Relaxed structures: P42/mnm MnF2(100) on Fd-3m C(100)

3 cells of MnF2(100) on 8 of C(100), with [010] along [011]; the film is strained by +4.1% and +2.0% in the plane and −3.3% along its normal. The learned potential PET-MAD placed the film on the substrate, for up to three pairs of terminations. DFT then relaxed up to 6 Å on each side of the interface, with the rest of the substrate held and the rest of the film rigid, and the same atoms of each slab alone.

The interface (128 C, 48 F, 16 H and 24 Mn atoms), relaxed in r2SCAN+rVV10:
216
Lattice="5.0329 0 0 0 10.0658 0 0 0 48" pbc="T T F"
H 2.271 1.26 7.01
H 4.787 1.26 7.01
H 2.271 3.776 7.01
H 4.787 3.776 7.01
H 2.271 6.293 7.01
H 4.787 6.293 7.01
H 2.271 8.809 7.01
H 4.787 8.809 7.01
H 1.155 1.256 7.774
H 3.671 1.256 7.774
H 1.155 3.772 7.774
H 3.671 3.772 7.774
H 1.155 6.288 7.774
H 3.671 6.288 7.774
H 1.155 8.805 7.774
H 3.671 8.805 7.774
C 0.148 1.259 8.027
C 2.665 1.259 8.027
C 0.148 3.776 8.027
C 2.665 3.776 8.027
C 0.148 6.292 8.027
C 2.665 6.292 8.027
C 0.148 8.808 8.027
C 2.665 8.808 8.027
C 2.511 0.001 8.861
C 5.028 0.001 8.861
C 2.511 2.517 8.861
C 5.028 2.517 8.861
C 2.511 5.034 8.861
C 5.028 5.034 8.861
C 2.511 7.55 8.861
C 5.028 7.55 8.861
C 1.256 0 9.761
C 3.773 0 9.761
C 1.256 2.517 9.761
C 3.773 2.517 9.761
C 1.256 5.033 9.761
C 3.773 5.033 9.761
C 1.256 7.55 9.761
C 3.773 7.55 9.761
C 1.259 1.258 10.644
C 3.775 1.258 10.644
C 1.259 3.775 10.644
C 3.775 3.775 10.644
C 1.259 6.291 10.644
C 3.775 6.291 10.644
C 1.259 8.807 10.644
C 3.775 8.807 10.644
C 0 1.258 11.532
C 2.516 1.258 11.532
C 0 3.774 11.532
C 2.516 3.774 11.532
C 0 6.291 11.532
C 2.516 6.291 11.532
C 0 8.807 11.532
C 2.516 8.807 11.532
C 0 0 12.418
C 2.517 0 12.418
C 0 2.517 12.418
C 2.517 2.517 12.418
C 0 5.033 12.418
C 2.517 5.033 12.418
C 0 7.549 12.418
C 2.517 7.549 12.418
C 1.258 0 13.307
C 3.775 0 13.307
C 1.258 2.517 13.307
C 3.775 2.517 13.307
C 1.258 5.033 13.307
C 3.775 5.033 13.307
C 1.258 7.549 13.307
C 3.775 7.549 13.307
C 1.258 1.258 14.197
C 3.775 1.258 14.197
C 1.258 3.775 14.197
C 3.775 3.775 14.197
C 1.258 6.291 14.197
C 3.775 6.291 14.197
C 1.258 8.808 14.197
C 3.775 8.808 14.197
C 0 1.258 15.087
C 2.517 1.258 15.087
C 0 3.775 15.087
C 2.517 3.775 15.087
C 0 6.291 15.087
C 2.517 6.291 15.087
C 0 8.808 15.087
C 2.517 8.808 15.087
C 0 0 15.976
C 2.517 0 15.976
C 0 2.517 15.976
C 2.517 2.517 15.976
C 0 5.033 15.976
C 2.517 5.033 15.976
C 0 7.549 15.976
C 2.517 7.549 15.976
C 1.258 0 16.866
C 3.775 0 16.866
C 1.258 2.517 16.866
C 3.775 2.517 16.866
C 1.258 5.033 16.866
C 3.775 5.033 16.866
C 1.258 7.549 16.866
C 3.775 7.549 16.866
C 3.79 3.771 17.749
C 3.79 6.294 17.749
C 1.242 1.256 17.757
C 3.786 1.255 17.76
C 1.246 3.772 17.751
C 1.247 6.295 17.751
C 1.244 8.809 17.756
C 3.786 8.811 17.76
C 2.51 1.251 18.592
C 2.521 3.768 18.57
C 2.522 6.296 18.569
C 2.511 8.812 18.59
C 0 1.253 18.72
C 0.002 3.767 18.71
C 0.002 6.295 18.71
C 0.001 8.812 18.718
C 2.508 2.508 19.419
C 2.519 5.032 19.384
C 2.508 7.555 19.416
C 2.492 10.064 19.446
C 0.008 5.031 19.638
C 5.027 0 19.671
C 0.002 2.511 19.654
C 0.003 7.553 19.653
C 1.367 5.031 20.413
C 3.699 5.034 20.439
C 1.337 0.001 20.5
C 1.352 2.518 20.456
C 3.691 2.512 20.457
C 1.352 7.547 20.456
C 3.691 7.553 20.457
C 3.676 10.063 20.472
C 1.815 3.789 21.147
C 3.213 3.779 21.098
C 1.814 6.275 21.143
C 3.211 6.286 21.099
C 3.234 1.264 21.161
C 3.23 8.8 21.163
C 1.754 1.278 21.27
C 1.751 8.788 21.267
F 4.963 3.285 22.839
F 4.966 6.761 22.835
F 4.895 10.056 22.932
Mn 0.995 1.617 23.278
Mn 1.093 5.02 23.276
Mn 0.997 8.429 23.276
F 2.181 3.266 24.048
F 2.186 6.771 24.045
F 2.164 10.053 24.031
F 4.778 5.022 24.835
F 4.86 1.66 24.91
F 4.86 8.383 24.908
Mn 3.673 3.341 25.538
Mn 3.672 6.702 25.536
Mn 3.675 10.054 25.549
F 2.638 1.653 26.377
F 2.612 5.021 26.356
F 2.638 8.389 26.376
F 0.093 3.35 27.031
F 0.095 6.694 27.027
F 0.098 10.054 27.037
Mn 1.127 1.666 27.84
Mn 1.127 5.021 27.84
Mn 1.127 8.377 27.84
F 2.114 3.344 28.756
F 2.114 6.699 28.756
F 2.114 10.054 28.756
F 4.63 1.666 29.261
F 4.63 5.021 29.261
F 4.63 8.377 29.261
Mn 3.644 3.344 30.177
Mn 3.644 6.699 30.177
Mn 3.644 10.054 30.177
F 2.657 1.666 31.093
F 2.657 5.021 31.093
F 2.657 8.377 31.093
F 0.14 3.344 31.597
F 0.14 6.699 31.597
F 0.14 10.054 31.597
Mn 1.127 1.666 32.514
Mn 1.127 5.021 32.514
Mn 1.127 8.377 32.514
F 2.114 3.344 33.43
F 2.114 6.699 33.43
F 2.114 10.054 33.43
F 4.63 1.666 33.934
F 4.63 5.021 33.934
F 4.63 8.377 33.934
Mn 3.644 3.344 34.851
Mn 3.644 6.699 34.851
Mn 3.644 10.054 34.851
F 2.657 1.666 35.767
F 2.657 5.021 35.767
F 2.657 8.377 35.767
F 0.14 3.344 36.271
F 0.14 6.699 36.271
F 0.14 10.054 36.271
Mn 1.127 1.666 37.188
Mn 1.127 5.021 37.188
Mn 1.127 8.377 37.188
F 2.114 3.344 38.104
F 2.114 6.699 38.104
F 2.114 10.054 38.104
F 4.63 1.666 38.608
F 4.63 5.021 38.608
F 4.63 8.377 38.608
Mn 3.644 3.344 39.525
Mn 3.644 6.699 39.525
Mn 3.644 10.054 39.525
F 2.657 1.666 40.441
F 2.657 5.021 40.441
F 2.657 8.377 40.441

The slab of Fd-3m C(100) alone (128 C and 16 H atoms), relaxed in r2SCAN+rVV10:
144
Lattice="5.0329 0 0 0 10.0658 0 0 0 28" pbc="T T F"
H 2.271 1.26 6.941
H 4.787 1.26 6.941
H 2.271 3.776 6.941
H 4.787 3.776 6.941
H 2.271 6.293 6.941
H 4.787 6.293 6.941
H 2.271 8.809 6.941
H 4.787 8.809 6.941
H 1.155 1.256 7.706
H 3.671 1.256 7.706
H 1.155 3.772 7.706
H 3.671 3.772 7.706
H 1.155 6.288 7.706
H 3.671 6.288 7.706
H 1.155 8.805 7.706
H 3.671 8.805 7.706
C 0.148 1.259 7.958
C 2.665 1.259 7.958
C 0.148 3.776 7.958
C 2.665 3.776 7.958
C 0.148 6.292 7.958
C 2.665 6.292 7.958
C 0.148 8.808 7.958
C 2.665 8.808 7.958
C 2.511 0.001 8.793
C 5.028 0.001 8.793
C 2.511 2.517 8.793
C 5.028 2.517 8.793
C 2.511 5.034 8.793
C 5.028 5.034 8.793
C 2.511 7.55 8.793
C 5.028 7.55 8.793
C 1.256 0 9.692
C 3.773 0 9.692
C 1.256 2.517 9.692
C 3.773 2.517 9.692
C 1.256 5.033 9.692
C 3.773 5.033 9.692
C 1.256 7.55 9.692
C 3.773 7.55 9.692
C 1.259 1.258 10.575
C 3.775 1.258 10.575
C 1.259 3.775 10.575
C 3.775 3.775 10.575
C 1.259 6.291 10.575
C 3.775 6.291 10.575
C 1.259 8.807 10.575
C 3.775 8.807 10.575
C 0 1.258 11.463
C 2.516 1.258 11.463
C 0 3.774 11.463
C 2.516 3.774 11.463
C 0 6.291 11.463
C 2.516 6.291 11.463
C 0 8.807 11.463
C 2.516 8.807 11.463
C 0 0 12.349
C 2.517 0 12.349
C 0 2.517 12.349
C 2.517 2.517 12.349
C 0 5.033 12.349
C 2.517 5.033 12.349
C 0 7.549 12.349
C 2.517 7.549 12.349
C 1.258 0 13.239
C 3.775 0 13.239
C 1.258 2.517 13.239
C 3.775 2.517 13.239
C 1.258 5.033 13.239
C 3.775 5.033 13.239
C 1.258 7.549 13.239
C 3.775 7.549 13.239
C 1.258 1.258 14.128
C 3.775 1.258 14.128
C 1.258 3.775 14.128
C 3.775 3.775 14.128
C 1.258 6.291 14.128
C 3.775 6.291 14.128
C 1.258 8.808 14.128
C 3.775 8.808 14.128
C 0 1.258 15.018
C 2.517 1.258 15.018
C 0 3.775 15.018
C 2.517 3.775 15.018
C 0 6.291 15.018
C 2.517 6.291 15.018
C 0 8.808 15.018
C 2.517 8.808 15.018
C 0 0 15.908
C 2.517 0 15.908
C 0 2.517 15.908
C 2.517 2.517 15.908
C 0 5.033 15.908
C 2.517 5.033 15.908
C 0 7.549 15.908
C 2.517 7.549 15.908
C 1.258 0 16.797
C 3.775 0 16.797
C 1.258 2.517 16.797
C 3.775 2.517 16.797
C 1.258 5.033 16.797
C 3.775 5.033 16.797
C 1.258 7.549 16.797
C 3.775 7.549 16.797
C 1.245 1.258 17.687
C 3.788 1.258 17.687
C 1.245 3.775 17.686
C 3.789 3.775 17.687
C 1.246 6.291 17.686
C 3.788 6.291 17.686
C 1.246 8.807 17.686
C 3.788 8.807 17.687
C 2.516 1.259 18.509
C 2.517 3.776 18.508
C 2.517 6.291 18.507
C 2.517 8.808 18.509
C 0 1.258 18.655
C 0.001 3.775 18.655
C 0 6.292 18.652
C 0.001 8.808 18.654
C 2.517 0 19.342
C 2.516 2.518 19.342
C 2.516 5.034 19.342
C 2.517 7.549 19.341
C 0 0 19.601
C 0 2.517 19.601
C 0.001 5.035 19.601
C 0.001 7.549 19.6
C 1.351 0 20.403
C 3.682 0 20.403
C 1.351 2.516 20.403
C 3.682 2.516 20.403
C 1.351 5.034 20.404
C 3.682 5.033 20.402
C 3.683 7.549 20.403
C 1.352 7.55 20.403
C 1.829 1.258 21.082
C 3.204 1.258 21.081
C 1.829 3.774 21.081
C 3.204 3.775 21.08
C 1.829 6.292 21.081
C 3.204 6.291 21.081
C 1.829 8.808 21.081
C 3.204 8.808 21.081

The strained slab of P42/mnm MnF2(100) alone (48 F and 24 Mn atoms), relaxed in r2SCAN+rVV10:
72
Lattice="5.0329 0 0 0 10.0658 0 0 0 32" pbc="T T F"
F 0.147 3.306 6.952
F 0.149 6.662 6.953
F 0.148 10.018 6.954
Mn 0.838 1.63 7.844
Mn 0.838 4.984 7.844
Mn 0.837 8.34 7.844
F 1.955 3.308 8.714
F 1.953 6.662 8.713
F 1.954 10.017 8.715
F 4.412 1.63 9.295
F 4.412 4.986 9.295
F 4.411 8.341 9.294
Mn 3.422 3.308 10.183
Mn 3.421 6.663 10.183
Mn 3.421 10.019 10.183
F 2.451 1.631 11.085
F 2.45 4.986 11.085
F 2.45 8.341 11.085
F 4.979 3.308 11.585
F 4.978 6.663 11.585
F 4.978 10.018 11.586
Mn 0.926 1.63 12.495
Mn 0.926 4.986 12.495
Mn 0.926 8.341 12.495
F 1.912 3.308 13.411
F 1.912 6.663 13.411
F 1.912 10.018 13.411
F 4.429 1.63 13.915
F 4.429 4.986 13.915
F 4.429 8.341 13.915
Mn 3.442 3.308 14.832
Mn 3.442 6.663 14.832
Mn 3.442 10.018 14.832
F 2.455 1.63 15.748
F 2.455 4.986 15.748
F 2.455 8.341 15.748
F 4.972 3.308 16.252
F 4.972 6.663 16.252
F 4.972 10.018 16.252
Mn 0.926 1.63 17.168
Mn 0.926 4.986 17.168
Mn 0.926 8.341 17.168
F 1.912 3.308 18.085
F 1.912 6.663 18.085
F 1.912 10.018 18.085
F 4.429 1.63 18.589
F 4.429 4.986 18.589
F 4.429 8.341 18.589
Mn 3.442 3.308 19.505
Mn 3.442 6.663 19.505
Mn 3.442 10.018 19.505
F 2.455 1.63 20.422
F 2.455 4.986 20.422
F 2.455 8.341 20.422
F 4.972 3.308 20.926
F 4.972 6.663 20.926
F 4.972 10.018 20.926
Mn 0.926 1.63 21.842
Mn 0.926 4.986 21.842
Mn 0.926 8.341 21.842
F 1.912 3.308 22.759
F 1.912 6.663 22.759
F 1.912 10.018 22.759
F 4.429 1.63 23.263
F 4.429 4.986 23.263
F 4.429 8.341 23.263
Mn 3.442 3.308 24.179
Mn 3.442 6.663 24.179
Mn 3.442 10.018 24.179
F 2.455 1.63 25.096
F 2.455 4.986 25.096
F 2.455 8.341 25.096
